Relaxed point defects in Ba3LaS4 (P2/c)

Each is one defect in a periodic cell, named by the atoms that it adds and removes. Nearby atoms may have rearranged, and its site needn't be the most stable one. Unless it was free, the lattice is the bulk crystal's, which may come from another functional.

One La vacancy (Ba18La5S24), relaxed in r2SCAN+rVV10:
47
Lattice="-2.5447 -8.8268 7.1626 7.6648 -8.8268 0.003 17.9051 -17.6536 14.3341" pbc="T T T"
Ba 3.194 -5.509 1.803
S 8.471 -9.836 3.554
S 4.311 -7.824 3.595
S 0.694 -5.653 3.662
Ba 5.742 -14.35 5.372
Ba 9.537 -12.095 5.435
Ba 5.805 -9.918 5.419
La 1.923 -7.729 5.366
S 14.8 -16.427 6.925
S 3.138 -14.452 7.098
S 10.832 -14.465 7.057
S 6.95 -12.197 7.111
S 7.215 -16.65 7.152
S 3.045 -9.825 7.168
La 8.318 -18.719 8.946
Ba 12.264 -16.577 8.92
Ba 4.489 -16.54 8.95
Ba 12.081 -12.096 8.943
Ba 8.334 -14.253 8.956
Ba 4.557 -12.065 8.965
S 9.524 -20.807 10.615
S 9.43 -16.635 10.717
S 5.817 -14.433 10.809
S 17.402 -21.11 10.867
S 13.448 -18.614 10.891
S 13.48 -14.47 10.853
Ba 10.856 -23.086 12.474
Ba 14.761 -20.933 12.473
Ba 18.495 -18.775 12.501
Ba 10.874 -18.741 12.544
La 14.725 -16.598 12.511
Ba 18.578 -23.26 12.609
La 7.029 -16.571 12.569
S 8.289 -18.615 14.186
S 15.938 -23.291 14.257
S 19.998 -25.504 14.396
S 12.218 -20.847 14.448
S 19.872 -20.829 14.444
S 15.83 -18.678 14.369
La 21.101 -27.59 16.141
Ba 13.424 -23.242 16.114
Ba 17.269 -20.98 16.131
Ba 17.141 -25.436 16.169
S 22.328 -29.664 17.813
S 18.707 -27.496 17.911
S 14.561 -25.35 18.092
Ba 19.83 -29.803 19.713

One S vacancy (Ba18La6S23), relaxed in r2SCAN+rVV10:
47
Lattice="-2.5447 -8.8268 7.1626 7.6648 -8.8268 0.003 17.9051 -17.6536 14.3341" pbc="T T T"
Ba 3.196 -5.509 1.792
S 8.477 -9.843 3.578
S 4.318 -7.802 3.59
S 0.687 -5.633 3.67
Ba 5.757 -14.339 5.37
Ba 9.593 -12.154 5.374
Ba 5.764 -9.903 5.366
La 1.923 -7.737 5.366
S 3.159 -14.459 7.069
S 10.826 -14.472 7.077
S 7.19 -16.627 7.159
S 14.869 -16.638 7.167
S 3.034 -9.829 7.166
S 7.083 -12.014 7.261
Ba 4.45 -12.072 8.898
La 8.312 -18.734 8.954
La 15.984 -18.739 8.966
Ba 4.49 -16.552 8.955
Ba 12.156 -16.561 8.958
Ba 8.311 -14.329 8.959
Ba 12.153 -12.147 8.97
S 17.21 -20.857 10.672
S 9.552 -20.839 10.652
S 13.59 -18.676 10.741
S 9.426 -16.635 10.763
S 13.475 -14.469 10.846
Ba 10.886 -23.16 12.536
Ba 18.545 -23.17 12.548
Ba 14.704 -20.975 12.535
Ba 10.885 -18.751 12.541
La 14.709 -16.57 12.545
La 7.087 -16.645 12.598
S 15.94 -23.305 14.233
S 19.985 -25.465 14.325
S 12.205 -20.85 14.424
S 19.865 -20.84 14.428
S 8.173 -18.695 14.359
S 15.825 -18.675 14.351
La 21.099 -27.565 16.132
Ba 17.274 -25.394 16.133
Ba 13.439 -23.166 16.128
Ba 17.269 -20.971 16.128
S 22.338 -29.666 17.828
S 18.705 -27.502 17.907
S 14.557 -25.464 17.929
Ba 19.824 -29.794 19.7
Ba 16 -27.571 19.705
